Relaxed surfaces of SrPtO3 (Pnma)

Miller indices refer to the conventional cell with roughly a = 5.5 Å, b = 5.5 Å, c = 9.1 Å. A slab's termination, or an adsorbate's site, needn't be the most stable one. Unless it was free, the lattice is the bulk crystal's, which may come from another functional.

A (011) slab (36 O, 12 Pt and 12 Sr atoms), relaxed in r2SCAN+rVV10:
60
Lattice="5.5686 0 0 0 10.5164 0 0 0 27.883" pbc="T T F"
O 3.499 0.217 7.763
O 4.854 5.475 7.763
Sr 4.182 2.859 7.964
Sr 4.171 8.117 7.964
O 0.636 1.533 8.553
O 2.145 4.174 8.567
O 2.148 6.791 8.553
O 0.639 9.433 8.567
Pt 2.06 0.23 9.203
Pt 0.725 5.488 9.203
Pt 4.854 0.226 9.274
Pt 3.499 5.484 9.274
O 3.426 1.517 9.973
O 4.93 4.201 9.99
O 4.927 6.775 9.973
O 3.423 9.459 9.99
O 0.693 0.244 10.733
O 2.091 5.502 10.733
Sr 1.403 2.9 10.847
Sr 1.382 8.159 10.847
Sr 4.206 0.378 12.359
Sr 4.147 5.636 12.359
O 3.412 3.017 12.467
O 4.941 8.275 12.467
O 0.619 1.765 13.234
O 0.608 4.32 13.171
O 2.165 7.024 13.234
O 2.176 9.578 13.171
Pt 2.026 3.063 13.935
Pt 4.81 3.051 13.948
Pt 0.758 8.322 13.935
Pt 3.543 8.309 13.948
O 3.404 4.349 14.649
O 4.949 9.607 14.649
O 3.393 1.794 14.712
O 4.96 7.052 14.712
O 0.628 3.097 15.416
O 2.157 8.355 15.416
Sr 1.363 0.478 15.524
Sr 1.421 5.736 15.524
Sr 4.187 3.214 17.036
Sr 4.166 8.472 17.036
O 4.876 0.612 17.15
O 3.477 5.87 17.15
O 2.145 1.913 17.893
O 0.642 4.597 17.91
O 0.639 7.171 17.893
O 2.142 9.856 17.91
Pt 0.714 0.63 18.609
Pt 2.07 5.888 18.609
Pt 3.509 0.626 18.68
Pt 4.844 5.884 18.68
O 4.929 1.94 19.316
O 3.42 4.581 19.33
O 3.424 7.198 19.316
O 4.932 9.839 19.33
Sr 1.398 3.255 19.919
Sr 1.387 8.514 19.919
O 2.069 0.639 20.12
O 0.715 5.897 20.12

A (001) slab (24 O, 8 Pt and 8 Sr atoms), relaxed in r2SCAN+rVV10:
40
Lattice="5.468 0 0 0 5.5686 0 0 0 31.8339" pbc="T T F"
O 1.367 3.448 7.662
Sr 4.101 4.173 7.939
O 0.058 0.598 8.465
O 2.676 0.598 8.465
Pt 1.367 2.017 9.109
Pt 1.367 4.812 9.161
O 0.076 3.39 9.868
O 2.658 3.39 9.868
O 1.367 0.642 10.64
Sr 4.101 1.403 10.667
Sr 1.367 4.159 12.178
O 4.101 4.941 12.191
O 2.821 2.154 12.943
O 5.381 2.154 12.943
Pt 4.101 0.747 13.68
Pt 4.101 3.532 13.667
O 2.821 4.937 14.402
O 5.381 4.937 14.402
Sr 1.367 1.375 15.138
O 4.101 2.16 15.152
O 1.367 3.409 16.682
Sr 4.101 4.194 16.696
O 0.087 0.632 17.432
O 2.647 0.632 17.432
Pt 1.367 2.037 18.167
Pt 1.367 4.822 18.154
O 0.087 3.415 18.891
O 2.647 3.415 18.891
O 1.367 0.628 19.643
Sr 4.101 1.409 19.655
Sr 1.367 4.166 21.166
O 4.101 4.927 21.194
O 2.81 2.179 21.966
O 5.392 2.179 21.966
Pt 4.101 0.756 22.673
Pt 4.101 3.552 22.725
O 2.792 4.97 23.369
O 5.41 4.97 23.369
Sr 1.367 1.396 23.895
O 4.101 2.121 24.172

A (111) slab (36 O, 12 Pt and 12 Sr atoms), relaxed in r2SCAN+rVV10 with the first 22 atoms held:
60
Lattice="7.8044 0 0 -3.831 9.7938 0 0 0 26.1863" pbc="T T F"
O 5.357 0.199 11.329
O 2.429 7.603 11.279
O 6.136 3.378 11.607
O 5.233 5.768 11.658
Pt 4.255 4.021 11.946
O 3.246 2.276 12.268
O 2.357 4.671 12.306
O -0.461 7.872 12.535
Pt 1.42 8.558 12.774
Sr -0.094 5.202 12.937
Sr 1.796 0.295 12.96
O 3.318 9.265 13.003
O 0.37 2.551 13.512
Sr 5.724 1.727 13.555
Sr 3.783 6.614 13.578
Pt 2.269 3.258 13.741
O 4.149 3.944 13.98
O 1.332 7.145 14.209
O 0.443 9.54 14.247
Pt -0.567 7.795 14.569
O -1.544 6.049 14.857
O -2.447 8.438 14.908
O 1.411 0.36 7.217
O 2.225 4.829 8.227
O 1.297 7.327 8.236
Pt 0.534 5.621 8.477
O -0.505 3.823 8.804
O -1.438 6.28 8.799
Pt 1.336 0.315 8.96
O 3.355 9.412 8.963
Sr 3.659 6.721 9.073
O 3.137 0.952 9.378
Sr 5.665 1.839 9.44
O 4.366 4.093 9.93
Sr 1.917 3.196 10.025
Sr -0.097 8.267 10.014
Pt -1.562 4.835 10.163
O 0.277 5.53 10.428
O -2.522 8.777 10.524
O 0.469 1.242 10.594
Pt 3.402 9.339 10.952
O 2.179 1.802 15.192
O 1.264 4.191 15.279
Pt 0.24 2.464 15.537
O 6.272 3.298 15.668
O 7.043 0.737 15.868
O 3.474 6.335 15.88
Sr 2.039 8.339 16.324
Sr 3.888 3.818 16.376
Pt -2.557 6.994 16.369
O -0.583 7.726 16.612
Sr 1.89 0.243 17.054
Sr -0.265 5.009 17.161
Pt 5.952 1.479 17.373
O 0.057 2.282 17.535
O 4.143 1.409 17.706
O 5.123 5.64 17.842
O 4.275 7.923 17.842
Pt 3.321 6.283 18.498
O 1.647 5.717 18.779

A (310) slab (72 O, 24 Pt and 24 Sr atoms), relaxed in r2SCAN+rVV10 with the first 44 atoms held:
120
Lattice="8.9831 0 0 0 17.3234 0 0 0 25.9123" pbc="T T F"
O 5.258 1.191 11.049
Sr 3.716 7.022 11.215
Sr 5.267 15.672 11.182
O 3.725 4.179 11.348
O 6.005 8.471 11.507
Pt 6.73 12.882 11.467
O 7.469 17.3 11.45
O 1.514 2.972 11.769
O 2.978 11.467 11.825
Pt 2.238 15.885 11.809
O 8.217 7.263 11.928
Sr 8.208 4.421 12.06
Sr 0.775 13.094 12.094
O 0.766 10.252 12.227
Pt 6.745 1.631 12.346
O 6.005 6.049 12.329
O 7.469 14.544 12.386
O 2.978 9.044 12.648
O 1.514 0.216 12.704
Pt 2.253 4.634 12.688
O 5.258 13.336 12.807
Sr 5.267 10.494 12.939
Sr 3.716 1.844 12.973
O 3.725 16.325 13.106
Pt 6.73 7.704 13.225
O 7.469 12.122 13.208
O 6.005 3.294 13.265
O 1.514 15.117 13.527
O 2.978 6.289 13.583
Pt 2.238 10.707 13.566
O 8.217 2.086 13.685
Sr 8.208 16.567 13.818
Sr 0.775 7.917 13.852
O 0.766 5.074 13.985
O 6.005 0.871 14.087
O 7.469 9.366 14.143
Pt 6.745 13.777 14.104
O 2.978 3.867 14.405
Pt 2.253 16.78 14.445
O 1.514 12.362 14.462
O 5.258 8.158 14.564
Sr 5.267 5.316 14.697
Sr 3.716 13.989 14.731
O 3.725 11.147 14.864
O 7.086 11.761 6.966
O 4.513 9.407 7.294
O 1.475 16.173 7.739
O 2.889 13.769 8.012
Sr 3.822 0.382 8.095
O 5.759 1.81 8.306
Pt 5.619 8.262 8.305
Pt 3.169 9.186 8.604
Sr 8.051 15.376 8.551
O 8.205 0.371 8.65
Pt 6.922 12.073 8.658
O 3.095 4.943 8.752
Sr 0.514 6.109 8.887
O 7.491 7.777 8.932
O 5.847 16.464 8.931
O 0.624 3.508 9.134
O 1.743 10.576 9.115
Pt 2.245 15.071 9.073
O 2.979 2.188 9.32
O 5.313 6.56 9.255
Sr 5.412 3.909 9.458
Pt 6.666 0.822 9.648
Sr 3.808 12.225 9.658
O 6.105 13.634 9.727
O 1.834 8.183 9.799
O 7.523 5.158 9.857
Pt 2.237 3.833 9.997
O 2.889 16.685 10.11
O 8.202 12.423 10.203
Sr 0.782 1.095 10.31
O 0.793 15.495 10.439
Sr 8.117 9.663 10.455
O 6.064 11.275 10.477
Pt 6.772 6.814 10.57
O 7.44 2.438 10.663
Pt 2.235 9.807 10.874
O 2.984 14.235 10.876
O 1.511 5.475 11.015
O 7.472 6.863 14.898
Pt 6.748 2.531 15.038
O 6 15.427 15.037
O 1.544 9.9 15.249
Pt 2.211 5.524 15.342
O 2.919 1.063 15.435
Sr 0.866 2.675 15.458
O 8.19 14.167 15.473
Sr 8.201 11.243 15.602
O 0.781 17.239 15.71
O 6.094 12.976 15.802
Pt 6.746 8.505 15.915
O 7.149 4.155 16.114
O 1.46 7.18 16.055
O 2.878 16.028 16.185
Sr 5.175 0.112 16.254
Pt 2.317 11.516 16.265
Sr 3.571 8.429 16.454
O 6.004 10.15 16.592
O 3.67 5.778 16.657
O 7.24 1.762 16.797
O 8.36 8.83 16.778
Pt 6.738 14.59 16.839
O 1.492 4.561 16.98
Sr 8.469 6.229 17.025
O 3.136 13.197 16.981
O 5.888 7.395 17.16
Pt 2.061 0.265 17.254
Pt 5.814 3.152 17.309
O 0.779 11.967 17.262
Sr 0.932 14.285 17.361
Pt 3.364 4.076 17.608
O 3.224 10.528 17.607
Sr 5.161 11.955 17.817
O 6.094 15.892 17.9
O 7.508 13.488 18.173
O 4.47 2.931 18.618
O 1.897 0.577 18.946

A (111) slab (36 O, 12 Pt and 12 Sr atoms), relaxed in r2SCAN+rVV10:
60
Lattice="7.8044 0 0 -3.831 9.7938 0 0 0 25.8575" pbc="T T F"
O 6.087 3.316 7.907
O 5.198 5.8 7.92
Pt 4.371 4.097 8.151
O 3.34 2.274 8.476
O 2.377 4.749 8.485
O 3.316 9.026 8.459
O -0.344 7.932 8.639
Sr -0.281 5.165 8.715
Pt 1.577 8.677 8.881
Sr 1.848 0.303 9.056
O 0.398 2.501 9.591
Sr 3.772 6.602 9.717
Sr 5.643 1.837 9.777
Pt 2.264 3.281 9.837
O 4.099 3.989 10.117
O 1.331 7.218 10.346
O 0.39 9.551 10.292
Pt -0.543 7.794 10.635
O -2.455 8.429 10.946
O -1.506 6.046 10.953
O 2.158 1.805 11.28
O 1.227 4.205 11.33
Pt 0.278 2.451 11.609
O 7.078 0.7 11.95
O 6.175 3.103 11.99
O 3.367 6.305 12.218
Pt -2.554 7.01 12.425
Sr 3.7 3.615 12.699
O -0.672 7.727 12.676
Sr 1.786 8.541 12.68
Sr 1.76 0.167 13.178
O 4.219 0.981 13.181
Sr -0.153 5.093 13.159
Pt 6.1 1.698 13.433
O 0.179 2.403 13.639
O 5.176 5.605 13.867
O 4.273 8.008 13.908
Pt 3.268 6.256 14.249
O 2.32 4.503 14.528
O 1.388 6.903 14.578
O 6.001 0.279 14.912
O 5.052 2.662 14.904
Pt 4.089 0.914 15.223
O 2.215 1.49 15.511
O -0.674 8.95 15.566
O -0.553 4.719 15.74
Pt 1.283 5.427 16.02
Sr -0.226 2.106 16.14
Sr -2.097 6.87 16.081
O 3.149 6.207 16.266
Sr 1.699 8.405 16.801
Pt 1.969 0.031 16.977
Sr 3.827 3.543 17.143
O 3.891 0.775 17.218
O 1.169 3.959 17.373
O 0.206 6.433 17.381
O -3.6 9.476 17.398
Pt -0.824 4.611 17.706
O 6.153 2.908 17.938
O 5.264 5.392 17.95

A (212) slab (60 O, 20 Pt and 20 Sr atoms), relaxed in r2SCAN+rVV10:
100
Lattice="10.5691 0 0 -2.934 11.9162 0 0 0 26.0506" pbc="T T F"
O -2.61 11.027 7.208
O 5.586 1.771 7.357
O 9.567 2.778 7.672
O 2.496 5.577 8.015
O 7.151 8.504 8.112
Sr 1.019 1.188 8.261
Sr 4.876 5.216 8.358
O 4.348 7.495 8.354
Sr 7.58 1.17 8.491
Pt 6.973 10.296 8.531
Pt 4.344 2.16 8.614
Pt 8.761 4.1 8.629
O 7.396 5.62 8.785
Pt 2.502 7.344 8.769
O 2.54 2.92 9.143
O 5.062 10.46 9.056
O 0.478 7.342 9.244
O 9.719 0.315 9.491
O 2.31 9.181 9.754
O 7.347 3.366 9.852
Sr 1.05 4.863 9.876
Sr -1.897 7.749 9.883
O 2.291 0.401 10.207
O 9.089 5.044 10.397
O 6.909 9.839 10.536
O 4.317 2.063 10.589
Sr 4.695 8.338 10.634
Pt 7.083 5.163 10.723
O 2.431 6.862 10.702
Pt 5.548 11.312 10.793
O 7.033 0.785 10.965
Pt 2.37 2.212 10.995
O 5.089 5.354 11.005
Pt 1.017 8.243 10.956
Sr 1.601 11.338 10.97
O -0.435 9.637 11.161
O 0.396 2.458 11.394
O 6.936 6.978 11.594
Sr -2.15 11.539 11.906
O 2.299 4.065 11.973
O 4.258 10.395 12.045
Sr 8.614 2.813 12.208
O -0.316 7.317 12.215
O 8.977 0.218 12.588
O 6.885 4.674 12.684
Sr 4.646 3.184 12.758
Pt 5.529 6.185 12.846
O 1.487 9.088 12.76
Pt 6.962 0.274 12.943
O 2.236 1.688 12.958
O 4.232 7.711 13.093
Pt -0.493 9.125 13.107
Pt 0.939 3.215 13.205
O 4.981 0.311 13.291
Sr 1.823 6.215 13.292
O -0.417 4.725 13.367
O 8.06 9.182 13.463
O 6.784 2.082 13.836
Sr 8.423 6.587 13.843
O -0.724 10.92 14.006
O 4.169 5.335 14.078
Sr 5.684 9.777 14.145
O -0.467 2.421 14.456
O 6.072 6.942 14.657
O 3.97 11.679 14.889
O 1.379 4.045 15.045
Pt 5.452 1.156 15.095
Pt 4.098 7.188 15.056
O -0.565 8.614 15.086
Sr 1.933 9.978 15.081
O 4.038 2.537 15.349
Pt -0.615 4.237 15.327
Pt -2.013 10.003 15.257
Sr 1.773 1.061 15.417
O 2.151 7.337 15.461
O 7.195 11.477 15.515
O 7.948 4.355 15.653
O 4.178 8.998 15.844
Sr 8.365 1.65 16.168
Sr 5.418 4.537 16.175
O -0.878 6.034 16.198
O 4.158 0.219 16.297
O 7.318 9.084 16.559
O 5.991 2.057 16.807
O 3.928 6.479 16.908
O -1.527 10.856 16.995
Pt 3.967 2.055 17.282
O -0.928 3.779 17.266
Pt 8.277 5.299 17.422
Pt 2.124 7.239 17.437
Pt 7.131 11.019 17.52
Sr -1.112 8.229 17.56
O 2.121 1.905 17.696
Sr 1.592 4.184 17.692
Sr 5.449 8.212 17.79
O 9.886 0.896 17.939
O 3.972 3.822 18.035
O 7.47 6.621 18.379
O 0.883 7.628 18.694
O 6.145 10.288 18.843

A (212) slab (60 O, 20 Pt and 20 Sr atoms), relaxed in r2SCAN+rVV10:
100
Lattice="10.5691 0 0 -2.934 11.9162 0 0 0 26.0506" pbc="T T F"
O -2.656 11.068 7.178
O 5.559 1.668 7.353
O 9.557 2.784 7.679
O 2.486 5.578 8.02
O 7.198 8.524 8.081
Sr 1.002 1.203 8.253
Sr 4.863 5.193 8.401
O 4.35 7.484 8.376
Sr 7.59 1.187 8.501
Pt 6.976 10.303 8.521
Pt 4.338 2.121 8.602
Pt 8.753 4.122 8.624
O 7.379 5.633 8.796
Pt 2.5 7.338 8.773
O 2.551 2.926 9.131
O 5.066 10.463 9.052
O 0.478 7.347 9.247
O 9.72 0.314 9.5
O 2.312 9.175 9.756
O 7.326 3.369 9.864
Sr 1.031 4.861 9.879
Sr -1.904 7.753 9.888
O 2.292 0.409 10.197
O 9.081 5.055 10.403
O 6.91 9.831 10.532
O 4.32 2.067 10.579
Sr 4.696 8.337 10.647
Pt 7.079 5.164 10.733
O 2.428 6.859 10.706
Pt 5.549 11.304 10.793
O 7.035 0.779 10.967
Pt 2.374 2.218 10.983
O 5.084 5.351 11.021
Pt 1.017 8.244 10.959
Sr 1.605 11.338 10.966
O -0.431 9.641 11.16
O 0.399 2.464 11.38
O 6.932 6.981 11.607
Sr -2.151 11.537 11.894
O 2.301 4.07 11.963
O 4.257 10.389 12.047
Sr 8.611 2.812 12.202
O -0.317 7.322 12.217
O 8.978 0.21 12.589
O 6.885 4.674 12.695
Sr 4.648 3.185 12.753
O 1.487 9.088 12.762
Pt 6.962 0.269 12.943
O 2.238 1.691 12.945
Pt 5.528 6.182 12.858
O 4.23 7.708 13.106
Pt -0.494 9.13 13.108
Pt 0.94 3.217 13.193
O 4.981 0.312 13.288
Sr 1.821 6.215 13.298
O -0.417 4.726 13.355
O 8.06 9.19 13.462
O 6.786 2.078 13.833
Sr 8.426 6.588 13.849
O -0.723 10.926 14.004
O 4.168 5.329 14.087
Sr 5.685 9.779 14.157
O -0.463 2.419 14.444
O 6.07 6.936 14.671
O 3.966 11.674 14.89
O 1.384 4.048 15.03
Pt 5.452 1.155 15.092
Pt 4.095 7.181 15.067
O -0.567 8.62 15.084
Sr 1.929 9.978 15.085
O 4.04 2.54 15.345
Pt -0.611 4.236 15.318
Pt -2.015 10.011 15.257
Sr 1.772 1.062 15.403
O 2.148 7.332 15.471
O 7.193 11.485 15.518
O 7.956 4.344 15.648
O 4.176 8.99 15.854
Sr 8.372 1.647 16.162
Sr 5.437 4.538 16.172
O -0.858 6.031 16.186
O 4.156 0.224 16.295
O 7.317 9.086 16.551
O 5.99 2.052 16.804
O 3.917 6.473 16.92
O -1.532 10.852 16.999
Pt 3.968 2.061 17.278
O -0.911 3.767 17.254
Pt 8.284 5.278 17.426
Pt 2.13 7.278 17.448
Sr -1.122 8.213 17.55
Pt 7.127 11.013 17.529
O 2.118 1.916 17.674
Sr 1.605 4.207 17.65
Sr 5.467 8.196 17.797
O 9.84 0.876 17.969
O 3.982 3.822 18.031
O 7.48 6.615 18.372
O 0.909 7.732 18.698
O 6.191 10.248 18.873

A (213) slab (72 O, 24 Pt and 24 Sr atoms), relaxed in r2SCAN+rVV10 with the first 52 atoms held:
120
Lattice="11.8998 0 0 2.4192 12.0313 0 0 0 27.7712" pbc="T T F"
O 10.301 2.778 11.521
Pt 5.54 3.649 11.457
O 4.935 5.572 11.495
Pt 6.761 9.662 11.467
O 4.997 10.651 11.458
O 13.792 10.661 11.561
O 3.76 3.483 12.389
O 7.25 11.365 12.429
O 8.964 0.402 12.538
O 12.554 3.493 12.492
Pt 10.79 4.481 12.483
O 9.017 5.493 12.515
O 12.616 8.572 12.455
Pt 12.011 10.495 12.493
Sr 11.66 0.823 12.901
Sr 8.136 2.82 12.935
Sr 6.903 6.858 12.926
Sr 3.379 8.856 12.96
O 6.022 4.186 13.346
O 6.075 9.276 13.323
O 2.423 1.107 13.405
Pt 4.249 5.197 13.377
O 2.485 6.186 13.368
O 10.208 10.345 13.432
Pt 5.447 11.215 13.368
O 11.279 6.196 13.472
O 4.738 6.9 14.34
O 3.666 11.049 14.299
Pt 8.278 0.016 14.394
O 6.504 1.028 14.425
O 10.104 4.107 14.366
Pt 9.499 6.03 14.404
O 8.871 7.969 14.448
O 12.461 11.059 14.403
Sr 4.39 2.393 14.836
Sr 11.566 8.389 14.812
Sr 8.043 10.386 14.846
Sr 12.767 4.391 14.87
O 3.562 4.811 15.234
Pt 1.736 0.732 15.288
O 11.872 1.721 15.279
O 7.695 5.88 15.342
Pt 2.934 6.75 15.278
O 2.329 8.673 15.316
O 5.928 11.752 15.257
O 8.767 1.731 15.383
O 13.053 6.584 16.21
Pt 6.986 1.565 16.314
O 2.225 2.435 16.25
O 9.948 6.594 16.313
Pt 8.184 7.583 16.304
O 10.01 11.673 16.276
O 3.127 11.79 7.748
O 4.588 7.779 7.926
Pt 1.411 1.201 8.722
O 3.24 5.577 8.722
Pt 2.894 7.435 8.749
O 3.125 0.392 8.787
O 11.45 2.262 8.8
O 2.188 9.397 8.793
Sr 4.773 10.078 8.856
O 9.116 6.518 9.047
O 8.138 0.795 9.07
Sr 5.549 5.781 9.083
Sr 12.968 11.754 9.114
Sr 9.598 4.025 9.288
Pt 7.08 2.267 9.37
O 5.266 3.151 9.523
Pt 8.089 7.939 9.583
O 7.463 9.91 9.598
O 1.973 2.93 9.717
O 12.92 7.224 9.693
O 7.325 3.906 10.501
O 6.303 7.959 10.491
O 0.736 0.988 10.568
Pt 12.093 2.885 10.591
O 11.493 4.856 10.62
O 3.187 8.037 10.596
Pt 13.334 8.961 10.57
O 11.529 9.949 10.58
Sr 2.236 5.186 10.91
Sr 3.571 1.316 11.01
Sr 10.797 7.325 11.102
Sr 9.378 11.46 11.074
O 8.515 8.635 11.445
O 6.086 1.762 11.628
O 6.44 3.451 16.143
O 6.431 8.61 16.327
Sr 5.568 5.785 16.697
Sr 4.148 9.92 16.67
Sr 8.956 3.898 16.761
Sr 10.291 0.027 16.861
O 1.033 0.358 17.151
Pt 12.333 2.328 17.18
O 11.79 4.225 17.203
O 3.417 7.296 17.191
Pt 13.511 8.284 17.201
O 11.758 9.208 17.176
O 5.201 1.307 17.27
O 8.642 9.286 17.281
O 10.553 2.284 18.054
O 2.026 10.021 18.078
O 7.26 2.063 18.248
O 7.482 7.335 18.173
Pt 6.856 9.306 18.188
Pt 5.446 2.946 18.401
Sr 2.928 1.189 18.483
O 4.388 4.419 18.701
Sr 1.977 5.49 18.658
O 5.83 10.727 18.725
Sr 9.397 11.464 18.688
Sr 10.173 7.167 18.916
O 1.077 2.951 18.971
Pt 11.116 4.012 19.049
O 9.401 4.821 18.984
O 12.758 7.848 18.978
Pt 12.051 9.81 19.023
O 11.706 11.668 19.049
O 10.357 9.466 19.845
O 11.819 5.455 20.023
